Relaxed point defects in SnV4O12 (C2)

Each is one defect in a periodic cell, named by the atoms that it adds and removes. Nearby atoms may have rearranged, and its site needn't be the most stable one. Unless it was free, the lattice is the bulk crystal's, which may come from another functional.

One interstitial He atom (HeO12SnV4), relaxed in r2SCAN with the lattice free:
18
Lattice="-2.0124 0 5.535 -9.1437 -4.4622 10.9811 18.2874 0 -21.9622" pbc="T T T"
O 15.804 -0.089 -18.391
O 11.119 -0.63 -12.512
O 10.598 -3.096 -11.244
V 11.183 -1.527 -11.016
O 10.26 -0.712 -9.796
He 8.127 -2.603 -8.212
O 5.994 -0.712 -6.629
V 5.071 -1.527 -5.409
O 5.656 -3.096 -5.18
O 5.135 -0.63 -3.913
O 2.859 -2.872 -2.874
V 3.169 -4.418 -2.702
O 1.435 -1.528 -0.291
O 0.45 -0.089 1.966
Sn -2.023 -0.078 5.536
O -3.469 -1.528 5.829
V -5.203 -4.418 8.24
O -4.893 -2.872 8.411
